Relaxed structures from a DFT study of these cases:
- Al vacancy in Al3Ni (Pnma)
- Ni vacancy in Al3Ni (Pnma)
- Al on Ni's site in Al3Ni (Pnma)
- Ni on Al's site in Al3Ni (Pnma)
- Al on Ni's site paired with interstitial Ni in Al3Ni (Pnma)
- interstitial Al in Al3Ni (Pnma)

They can include metastable forms and reference structures, such as a clean host or a free molecule. Learned potentials proposed many of the starting structures, and made any amorphous part.

A periodic cell (Al97Ni31), relaxed in r2SCAN:
128
Lattice="-13.1669 0 0 -6.5835 -7.3073 -9.5349 6.5835 -7.3073 9.5349" pbc="T T T"
Al -15.341 -6.891 -8.884
Al -8.758 -6.892 -8.9
Al -12.055 -6.892 -7.792
Al -5.47 -6.894 -7.805
Ni -12.319 -9.13 -6.869
Ni -5.731 -9.133 -6.885
Al -16.409 -5.481 -6.77
Al -9.828 -5.481 -6.757
Al -14.303 -7.716 -6.498
Al -7.713 -7.725 -6.528
Al -4.378 -7.728 -5.474
Al -11.026 -7.723 -5.417
Al -13.126 -5.481 -5.165
Al -6.509 -5.481 -5.233
Ni -9.025 -9.15 -5.054
Ni -15.599 -9.146 -5.045
Ni -10.735 -5.481 -4.48
Ni -4.156 -5.481 -4.525
Al -13.235 -9.156 -4.368
Al -6.634 -9.134 -4.376
Al -8.805 -6.949 -4.161
Al -8.805 -4.013 -4.161
Al -15.336 -11.378 -4.129
Al -8.739 -11.379 -4.131
Al -15.356 -6.908 -4.103
Al -15.356 -4.054 -4.103
Al -5.272 -7.013 -3.065
Al -5.272 -3.948 -3.065
Al -12.046 -11.38 -3.022
Al -5.454 -11.38 -3.034
Al -12.095 -6.921 -3.049
Al -12.095 -4.04 -3.049
Al -9.94 -9.17 -2.787
Al -3.33 -9.168 -2.773
Ni -14.04 -5.481 -2.65
Al -7.381 -5.481 -2.598
Ni -5.715 -9.16 -2.11
Ni -12.314 -9.143 -2.113
Ni -12.314 -1.819 -2.113
Ni -5.715 -1.801 -2.11
Al -9.813 -12.788 -1.986
Al -3.233 -12.788 -1.98
Al -9.984 -5.481 -2.023
Al -3.223 -5.481 -1.942
Al -14.29 -10.553 -1.738
Al -7.702 -10.585 -1.728
Al -7.683 -7.843 -1.736
Al -14.298 -7.727 -1.73
Al -14.298 -3.235 -1.73
Al -7.683 -3.119 -1.736
Al -11.004 -10.556 -0.639
Al -4.417 -10.56 -0.634
Al -11.012 -7.727 -0.647
Al -4.421 -7.729 -0.615
Al -11.012 -3.235 -0.647
Al -4.421 -3.232 -0.615
Al -13.11 -12.788 -0.405
Al -6.523 -12.788 -0.396
Al -13.101 -5.481 -0.407
Ni -9.026 -9.149 -0.268
Ni -2.437 -9.139 -0.257
Ni -9.025 -1.813 -0.268
Ni -2.437 -1.823 -0.257
Al -6.492 -5.481 -0.211
Ni -10.734 -12.788 0.266
Ni -4.149 -12.788 0.278
Ni -10.722 -5.481 0.261
Ni -4.139 -5.481 0.299
Al -6.641 -9.166 0.425
Al -0.06 -9.134 0.401
Al -6.641 -1.796 0.425
Al -0.06 -1.828 0.401
Al -2.175 -11.377 0.635
Al -8.744 -6.893 0.608
Al -2.163 -6.898 0.646
Al -8.743 -4.069 0.608
Al -2.163 -4.064 0.646
Al -8.758 -11.378 0.651
Al -5.471 -11.376 1.743
Al 1.114 -11.375 1.73
Al 1.127 -6.896 1.734
Al 1.127 -4.066 1.734
Al -5.426 -6.907 1.797
Al -5.426 -4.054 1.797
Al -9.935 -9.112 1.967
Al -3.359 -9.125 1.989
Al -9.935 -1.85 1.967
Al -3.36 -1.836 1.989
Ni -7.446 -12.788 2.127
Ni -0.866 -12.788 2.091
Ni -7.432 -5.481 2.122
Ni -0.845 -5.481 2.105
Ni 0.852 -9.136 2.65
Ni -5.735 -9.139 2.666
Al -9.811 -5.481 2.771
Al -3.207 -5.481 2.803
Al -7.72 -10.553 3.037
Al -1.13 -10.544 3.007
Al -7.714 -7.716 3.012
Al -1.116 -7.715 3.021
Al -7.714 -3.246 3.012
Al -1.116 -3.247 3.021
Al -4.443 -10.546 4.117
Al 2.205 -10.541 4.061
Al -4.417 -7.721 4.146
Al 2.172 -7.714 4.115
Al -4.417 -3.241 4.146
Al 2.172 -3.248 4.115
Al -6.519 -5.481 4.371
Al 0.069 -5.481 4.359
Ni -9.015 -9.123 4.49
Ni -2.442 -9.119 4.481
Ni -4.141 -5.481 5.044
Ni 2.439 -5.481 5.027
Al -6.652 -9.113 5.167
Al -0.05 -9.135 5.159
Al -8.752 -6.891 5.406
Al -2.156 -6.89 5.404
Al -5.463 -6.889 6.513
Al 1.129 -6.889 6.501
Al -3.356 -9.1 6.747
Al 3.253 -9.101 6.762
Ni -7.442 -5.481 6.881
Ni -0.849 -5.481 6.876
Al -7.707 -7.716 7.797
Al -1.119 -7.684 7.807
Al -4.42 -7.713 8.896
Al 2.167 -7.709 8.9

A periodic cell (Al95Ni33), relaxed in r2SCAN:
128
Lattice="-13.1669 0 0 -6.5835 -7.3073 -9.5349 6.5835 -7.3073 9.5349" pbc="T T T"
Al -15.327 -6.898 -8.889
Al -8.751 -6.897 -8.891
Al -12.041 -6.89 -7.772
Al -5.443 -6.887 -7.789
Ni -12.312 -9.134 -6.89
Ni -5.724 -9.133 -6.883
Al -16.397 -5.477 -6.741
Al -9.787 -5.475 -6.748
Al -14.278 -7.714 -6.505
Al -7.697 -7.721 -6.512
Al -10.99 -7.748 -5.395
Al -4.417 -7.719 -5.406
Al -6.514 -5.496 -5.181
Al -13.069 -5.315 -5.057
Ni -9.007 -9.153 -5.047
Ni -15.601 -9.123 -5.038
Ni -10.687 -5.544 -4.544
Ni -4.162 -5.48 -4.496
Al -13.232 -9.139 -4.368
Al -6.64 -9.139 -4.369
Al -8.719 -4.099 -4.182
Al -15.344 -11.361 -4.126
Al -8.74 -11.385 -4.139
Al -15.335 -6.877 -4.147
Al -8.739 -6.92 -4.111
Al -15.371 -4.058 -4.106
Al -12.044 -11.362 -3.024
Al -5.467 -11.377 -3.027
Al -5.474 -6.896 -3.021
Al -12.054 -6.812 -3.025
Al -5.471 -4.067 -3.028
Ni -11.943 -3.987 -3.047
Al -9.924 -9.146 -2.793
Al -3.36 -9.125 -2.784
Ni -14.063 -5.5 -2.665
Ni -7.46 -5.479 -2.643
Ni -12.3 -9.112 -2.13
Ni -5.73 -9.142 -2.111
Al -9.909 -5.364 -2.059
Ni -5.729 -1.832 -2.111
Ni -12.337 -1.714 -2.055
Al -9.815 -12.758 -1.986
Al -3.242 -12.789 -1.98
Al -3.241 -5.488 -1.979
Al -14.29 -7.719 -1.756
Al -14.141 -3.269 -1.779
Al -7.717 -3.241 -1.761
Al -7.708 -10.561 -1.736
Al -14.29 -10.527 -1.744
Al -7.708 -7.72 -1.731
Al -10.979 -7.706 -0.665
Al -11.11 -3.291 -0.725
Al -4.42 -10.551 -0.631
Al -10.992 -10.535 -0.641
Al -4.424 -7.723 -0.632
Al -4.415 -3.244 -0.635
Al -13.107 -12.775 -0.394
Al -6.519 -12.793 -0.39
Al -13.081 -5.489 -0.444
Al -6.529 -5.477 -0.394
Ni -9.013 -9.131 -0.264
Ni -2.437 -9.129 -0.26
Ni -9.039 -1.844 -0.289
Ni -2.417 -1.841 -0.29
Ni -10.724 -12.782 0.265
Ni -4.149 -12.79 0.281
Ni -10.728 -5.491 0.263
Ni -4.147 -5.481 0.276
Al -6.642 -9.147 0.417
Al -0.055 -9.124 0.396
Al -6.656 -1.833 0.391
Al -0.056 -1.794 0.406
Al -2.166 -11.371 0.637
Al -2.166 -6.896 0.636
Al -8.792 -4.069 0.617
Al -2.139 -4.076 0.598
Al -8.747 -11.377 0.652
Al -8.749 -6.901 0.656
Al 1.138 -11.367 1.739
Al 1.125 -6.89 1.734
Al -5.469 -4.071 1.746
Al 1.125 -4.062 1.722
Al -5.45 -11.384 1.786
Al -5.464 -6.904 1.751
Al -3.357 -9.166 2.015
Al -9.925 -9.127 1.99
Al -9.941 -1.827 1.968
Al -3.346 -1.833 1.97
Ni -0.845 -12.783 2.107
Ni -7.449 -5.481 2.109
Ni -0.857 -5.484 2.111
Ni -7.434 -12.787 2.158
Ni 0.869 -9.128 2.643
Ni -5.719 -9.149 2.676
Al -9.82 -5.477 2.784
Al -3.229 -5.478 2.774
Al -7.729 -10.538 3.022
Al -1.101 -10.54 3.013
Al -1.118 -7.724 3.019
Al -7.722 -3.238 3.007
Al -1.116 -3.248 3.009
Al -7.678 -7.724 3.071
Al 2.167 -10.543 4.126
Al 2.171 -7.717 4.13
Al -4.412 -3.242 4.121
Al 2.168 -3.243 4.118
Al -4.433 -7.736 4.151
Al -4.439 -10.57 4.254
Al -6.533 -5.453 4.364
Al 0.065 -5.493 4.361
Ni -9.013 -9.13 4.518
Ni -2.426 -9.137 4.496
Ni -4.154 -5.482 5.031
Ni 2.433 -5.477 5.038
Al -0.054 -9.127 5.168
Al -6.633 -9.303 5.259
Al -8.753 -6.886 5.411
Al -2.183 -6.905 5.4
Al -5.483 -6.868 6.514
Al 1.125 -6.902 6.516
Al -3.47 -9.312 6.69
Al 3.252 -9.14 6.773
Ni -7.451 -5.454 6.887
Ni -0.864 -5.502 6.885
Al -7.732 -7.689 7.793
Al -1.146 -7.744 7.777
Al -4.38 -7.71 8.883
Al 2.172 -7.724 8.898

A periodic cell (Al95Ni33), relaxed in r2SCAN:
128
Lattice="-13.1669 0 0 -6.5835 -7.3073 -9.5349 6.5835 -7.3073 9.5349" pbc="T T T"
Al -15.332 -6.897 -8.894
Al -8.743 -6.902 -8.898
Al -12.042 -6.896 -7.791
Al -5.454 -6.894 -7.79
Ni -12.313 -9.134 -6.878
Ni -5.729 -9.146 -6.901
Al -9.811 -5.48 -6.758
Al -16.393 -5.48 -6.748
Al -14.299 -7.724 -6.517
Al -7.703 -7.722 -6.508
Al -10.994 -7.72 -5.407
Al -4.42 -7.728 -5.411
Al -13.113 -5.48 -5.162
Al -6.522 -5.48 -5.168
Ni -15.61 -9.139 -5.037
Ni -9.018 -9.133 -5.026
Ni -10.728 -5.48 -4.509
Ni -4.152 -5.48 -4.508
Al -13.235 -9.127 -4.364
Al -6.635 -9.132 -4.359
Al -15.352 -11.373 -4.127
Al -8.762 -11.376 -4.117
Al -15.343 -6.904 -4.127
Al -8.749 -6.892 -4.126
Al -15.343 -4.057 -4.127
Al -8.749 -4.069 -4.126
Al -12.047 -11.373 -3.022
Al -5.444 -11.363 -3.025
Al -12.029 -6.874 -3.009
Al -5.45 -6.891 -3.021
Al -12.029 -4.087 -3.009
Al -5.449 -4.07 -3.021
Al -9.929 -9.126 -2.774
Al -3.33 -9.114 -2.77
Ni -14.021 -5.48 -2.742
Ni -7.435 -5.48 -2.654
Ni -12.305 -9.133 -2.123
Ni -5.712 -9.127 -2.106
Ni -12.305 -1.828 -2.123
Ni -5.712 -1.833 -2.106
Al -9.813 -12.788 -1.983
Al -3.23 -12.788 -1.981
Al -9.804 -5.481 -1.974
Al -3.199 -5.48 -1.968
Al -14.293 -10.528 -1.757
Al -7.697 -10.549 -1.74
Al -7.697 -7.718 -1.744
Al -14.212 -7.628 -1.677
Al -14.212 -3.332 -1.677
Al -7.697 -3.242 -1.744
Al -10.992 -10.544 -0.644
Al -4.401 -10.541 -0.637
Al -11.012 -7.702 -0.646
Al -4.394 -7.706 -0.624
Al -11.012 -3.259 -0.646
Al -4.394 -3.255 -0.624
Al -13.107 -12.788 -0.405
Al -6.518 -12.787 -0.4
Al -6.528 -5.48 -0.4
Ni -9.016 -9.132 -0.274
Ni -2.418 -9.108 -0.266
Ni -13.343 -5.479 -0.296
Ni -2.418 -1.852 -0.267
Ni -9.016 -1.829 -0.273
Ni -10.729 -12.788 0.266
Ni -4.141 -12.788 0.271
Ni -10.711 -5.48 0.271
Ni -4.16 -5.48 0.283
Al -0.058 -9.171 0.399
Al -6.638 -9.133 0.4
Al -6.638 -1.827 0.4
Al -0.058 -1.79 0.399
Al -8.748 -11.371 0.641
Al -2.16 -11.366 0.637
Al -8.754 -6.896 0.634
Al -2.095 -6.837 0.624
Al -8.754 -4.065 0.634
Al -2.095 -4.123 0.624
Al 0.995 -6.855 1.627
Al 0.995 -4.106 1.627
Al -5.458 -11.372 1.744
Al 1.129 -11.374 1.745
Al -5.482 -6.893 1.746
Al -5.481 -4.067 1.746
Al -9.941 -9.128 1.971
Al -3.353 -9.123 1.978
Al -9.941 -1.832 1.971
Al -3.353 -1.838 1.978
Ni -7.438 -12.787 2.119
Ni -0.854 -12.788 2.114
Ni -7.461 -5.48 2.121
Ni -0.906 -5.48 2.241
Ni 0.855 -9.123 2.634
Ni -5.73 -9.134 2.657
Al -9.878 -5.48 2.74
Al -3.265 -5.48 2.774
Al -7.715 -10.544 3.018
Al -1.12 -10.546 3.026
Al -7.717 -7.717 3.026
Al -1.125 -7.729 3.048
Al -7.717 -3.244 3.026
Al -1.125 -3.231 3.048
Al -4.41 -10.547 4.128
Al 2.164 -10.54 4.123
Al -4.418 -7.721 4.13
Al 2.148 -7.695 4.081
Al 2.148 -3.265 4.081
Al -4.418 -3.24 4.13
Al -6.535 -5.48 4.369
Al 0.067 -5.48 4.405
Ni -9.027 -9.13 4.498
Ni -2.434 -9.134 4.509
Ni -4.158 -5.48 5.04
Ni 2.438 -5.48 5.033
Al -6.652 -9.141 5.171
Al -0.052 -9.136 5.176
Al -8.768 -6.895 5.407
Al -2.178 -6.891 5.418
Al -5.463 -6.895 6.512
Al 1.14 -6.904 6.51
Al 3.253 -9.154 6.765
Al -3.345 -9.142 6.761
Ni -7.445 -5.481 6.882
Ni -0.847 -5.48 6.881
Al -7.709 -7.74 7.778
Al -1.114 -7.719 7.795
Al -4.408 -7.724 8.891
Al 2.182 -7.726 8.898

A periodic cell (Al97Ni32), relaxed in r2SCAN:
129
Lattice="-13.1669 0 0 -6.5835 -7.3073 -9.5349 6.5835 -7.3073 9.5349" pbc="T T T"
Al -15.35 -6.884 -8.878
Al -8.761 -6.885 -8.905
Al -12.056 -6.894 -7.798
Al -5.464 -6.883 -7.793
Ni -12.32 -9.14 -6.883
Ni -5.726 -9.129 -6.888
Al -9.825 -5.474 -6.759
Al -16.417 -5.429 -6.759
Al -14.299 -7.721 -6.507
Al -7.719 -7.73 -6.54
Al -4.356 -7.736 -5.478
Al -11.035 -7.749 -5.429
Al -6.462 -5.552 -5.274
Al -13.146 -5.484 -5.166
Ni -9.026 -9.165 -5.065
Ni -15.587 -9.148 -5.049
Ni -10.784 -5.527 -4.513
Ni -4.113 -5.527 -4.524
Al -13.235 -9.172 -4.367
Al -6.636 -9.122 -4.38
Al -8.821 -6.968 -4.174
Al -15.311 -11.368 -4.13
Al -8.737 -11.381 -4.132
Al -15.319 -6.925 -4.113
Al -15.389 -4.061 -4.097
Al -9.106 -4.008 -4.024
Ni -6.882 -3.505 -4.038
Al -5.454 -11.363 -3.053
Al -12.084 -6.942 -3.051
Al -12.041 -11.385 -3.023
Al -5.25 -7.026 -3.047
Al -12.073 -4.041 -3.049
Al -9.934 -9.16 -2.785
Al -3.319 -9.162 -2.768
Al -5.036 -4.098 -2.844
Ni -14.01 -5.484 -2.664
Al -7.363 -5.449 -2.686
Ni -5.703 -1.821 -2.172
Ni -12.307 -9.153 -2.113
Ni -5.717 -9.157 -2.112
Ni -12.326 -1.818 -2.101
Al -9.805 -12.79 -1.974
Al -3.198 -12.753 -1.963
Al -9.956 -5.554 -1.982
Al -3.105 -5.582 -1.879
Al -14.281 -10.557 -1.728
Al -7.702 -10.577 -1.735
Al -7.686 -7.818 -1.743
Al -14.274 -7.74 -1.73
Al -14.292 -3.24 -1.734
Al -7.697 -3.103 -1.747
Al -10.992 -3.238 -0.665
Al -11.003 -10.557 -0.636
Al -4.411 -10.56 -0.638
Al -4.427 -7.754 -0.595
Al -11.021 -7.74 -0.627
Al -4.407 -3.173 -0.528
Al -13.109 -12.783 -0.394
Al -6.524 -12.794 -0.403
Al -13.095 -5.472 -0.415
Ni -9.027 -9.151 -0.266
Al -6.508 -5.478 -0.257
Ni -9.025 -1.795 -0.282
Ni -2.432 -9.143 -0.248
Ni -2.426 -1.814 -0.248
Ni -10.734 -12.779 0.275
Ni -4.147 -12.784 0.276
Ni -10.724 -5.476 0.265
Ni -4.144 -5.478 0.291
Al -6.654 -9.166 0.414
Al -0.066 -9.133 0.408
Al -6.657 -1.788 0.419
Al -0.054 -1.832 0.4
Al -8.746 -11.38 0.642
Al -8.754 -6.903 0.615
Al -2.168 -6.884 0.616
Al -8.734 -4.066 0.582
Al -2.15 -4.06 0.645
Al -2.158 -11.359 0.671
Al -5.489 -11.379 1.72
Al 1.107 -11.356 1.737
Al 1.118 -6.87 1.731
Al 1.127 -4.057 1.727
Al -5.444 -6.902 1.78
Al -5.441 -4.07 1.798
Al -9.943 -9.184 1.989
Al -3.362 -9.156 1.993
Al -9.931 -1.854 1.955
Al -3.354 -1.838 1.993
Ni -7.451 -12.791 2.124
Ni -0.864 -12.797 2.073
Ni -7.437 -5.484 2.104
Ni -0.854 -5.473 2.105
Ni -5.747 -9.128 2.645
Ni 0.857 -9.086 2.631
Al -3.218 -5.483 2.794
Al -9.807 -5.435 2.754
Al -1.2 -7.725 2.92
Al -7.715 -10.557 3.045
Al -7.732 -7.721 3.015
Al -7.717 -3.251 3.001
Al -1.103 -3.25 3.025
Al -1.066 -10.581 3.157
Al -4.513 -10.553 4.079
Al -4.426 -7.728 4.133
Al 2.254 -7.657 4.064
Al -4.42 -3.251 4.139
Al 2.182 -3.235 4.111
Al 2.028 -10.51 4.201
Al -6.524 -5.49 4.363
Al 0.088 -5.543 4.355
Ni -9.04 -9.139 4.49
Ni -2.454 -9.126 4.52
Ni -4.148 -5.484 5.038
Ni 2.471 -5.448 5.022
Al -0.038 -8.609 5.078
Al -6.672 -9.117 5.181
Al -8.739 -6.894 5.424
Al -2.196 -6.862 5.398
Al -5.463 -6.893 6.51
Al 1.226 -6.824 6.558
Al 3.277 -9.104 6.779
Al -3.39 -9.02 6.78
Ni -7.431 -5.481 6.888
Ni -0.84 -5.473 6.871
Al -7.701 -7.713 7.806
Al -1.095 -7.668 7.803
Al -4.438 -7.704 8.917
Al 2.163 -7.715 8.901

A periodic cell (Al97Ni32), relaxed in r2SCAN:
129
Lattice="-13.1669 0 0 -6.5835 -7.3073 -9.5349 6.5835 -7.3073 9.5349" pbc="T T T"
Al -15.338 -6.886 -8.89
Al -8.745 -6.923 -8.903
Al -12.08 -6.909 -7.829
Al -5.466 -6.923 -7.825
Ni -12.333 -9.153 -6.907
Al -9.925 -5.48 -6.858
Ni -5.758 -9.111 -6.842
Al -16.4 -5.48 -6.771
Al -14.297 -7.721 -6.51
Al -7.789 -7.639 -6.402
Al -11.071 -7.736 -5.476
Al -6.028 -5.48 -5.489
Al -4.332 -7.734 -5.449
Al -13.086 -5.48 -5.189
Ni -8.23 -5.48 -5.214
Ni -9.069 -9.225 -5.056
Ni -15.588 -9.151 -5.045
Ni -10.731 -5.48 -4.5
Al -13.23 -9.155 -4.364
Al -6.646 -9.148 -4.369
Ni -3.994 -5.48 -4.447
Al -15.337 -11.379 -4.124
Al -8.745 -11.41 -4.143
Al -15.26 -6.926 -4.098
Al -15.26 -4.035 -4.098
Al -9.047 -7.18 -3.94
Al -9.047 -3.781 -3.94
Al -12.039 -6.937 -3.058
Al -12.04 -4.024 -3.058
Al -12.062 -11.385 -3.023
Al -5.449 -11.373 -3.034
Al -5.231 -6.986 -3.034
Al -5.231 -3.974 -3.034
Al -7.406 -5.48 -2.936
Al -3.319 -9.149 -2.771
Al -9.956 -9.319 -2.739
Ni -13.974 -5.48 -2.639
Ni -12.315 -9.153 -2.1
Ni -5.718 -9.144 -2.113
Ni -12.315 -1.807 -2.1
Ni -5.718 -1.817 -2.113
Al -9.807 -12.788 -1.986
Al -3.237 -12.788 -1.978
Al -9.941 -5.48 -1.928
Al -3.154 -5.48 -1.942
Al -7.69 -10.577 -1.735
Al -14.294 -10.545 -1.74
Al -7.679 -7.784 -1.707
Al -14.262 -7.718 -1.716
Al -14.262 -3.243 -1.716
Al -7.678 -3.177 -1.707
Al -11.022 -10.564 -0.614
Al -4.408 -10.555 -0.649
Al -11.011 -7.735 -0.638
Al -4.42 -7.733 -0.609
Al -11.011 -3.225 -0.638
Al -4.42 -3.227 -0.609
Al -13.109 -12.788 -0.4
Al -6.516 -12.788 -0.414
Al -13.088 -5.48 -0.388
Al -6.538 -5.48 -0.358
Ni -9.029 -9.162 -0.259
Ni -2.438 -9.125 -0.272
Ni -9.029 -1.799 -0.259
Ni -2.438 -1.836 -0.272
Ni -10.726 -12.788 0.258
Ni -4.14 -12.788 0.276
Ni -10.728 -5.48 0.301
Ni -4.159 -5.48 0.262
Al -6.647 -9.164 0.403
Al -0.075 -9.13 0.427
Al -6.647 -1.797 0.403
Al -0.075 -1.83 0.427
Al -8.755 -11.382 0.645
Al -2.162 -11.344 0.632
Al -8.742 -6.898 0.616
Al -2.168 -6.891 0.64
Al -8.742 -4.063 0.616
Al -2.168 -4.07 0.64
Al -5.496 -11.359 1.706
Al 1.117 -11.344 1.71
Al -5.468 -6.886 1.748
Al -5.468 -4.075 1.749
Al 1.116 -6.909 1.751
Al 1.116 -4.052 1.751
Ni -0.838 -12.788 2.016
Al -9.953 -9.116 1.969
Al -3.348 -9.127 1.985
Al -9.953 -1.845 1.969
Al -3.348 -1.833 1.985
Ni -7.444 -12.788 2.113
Ni -7.453 -5.48 2.12
Ni -0.856 -5.48 2.108
Ni -5.749 -9.115 2.627
Ni 0.825 -9.157 2.692
Al -9.825 -5.48 2.774
Al -3.232 -5.481 2.787
Al -7.714 -10.547 3.025
Al -7.719 -7.71 3.013
Al -1.127 -7.723 3.011
Al -7.719 -3.25 3.012
Al -1.127 -3.238 3.011
Al -1.205 -10.629 3.133
Al -4.488 -10.532 4.059
Al 2.251 -10.534 4.086
Al -4.455 -7.689 4.112
Al 2.172 -7.716 4.122
Al -4.455 -3.271 4.112
Al 2.172 -3.245 4.122
Al -6.529 -5.48 4.365
Al 0.078 -5.48 4.351
Ni -9.005 -9.117 4.49
Ni -2.485 -9.042 4.478
Ni -4.16 -5.48 5.041
Ni 2.439 -5.48 5.032
Al -6.647 -9.113 5.171
Al -0.062 -9.12 5.166
Al -8.753 -6.889 5.41
Al -2.161 -6.858 5.392
Al -5.478 -6.883 6.512
Al 1.135 -6.895 6.501
Al 3.264 -9.12 6.764
Al -3.373 -8.949 6.795
Ni -7.452 -5.48 6.897
Ni -0.838 -5.48 6.876
Al -7.71 -7.723 7.795
Al -1.106 -7.691 7.799
Al -4.439 -7.704 8.921
Al 2.176 -7.713 8.886
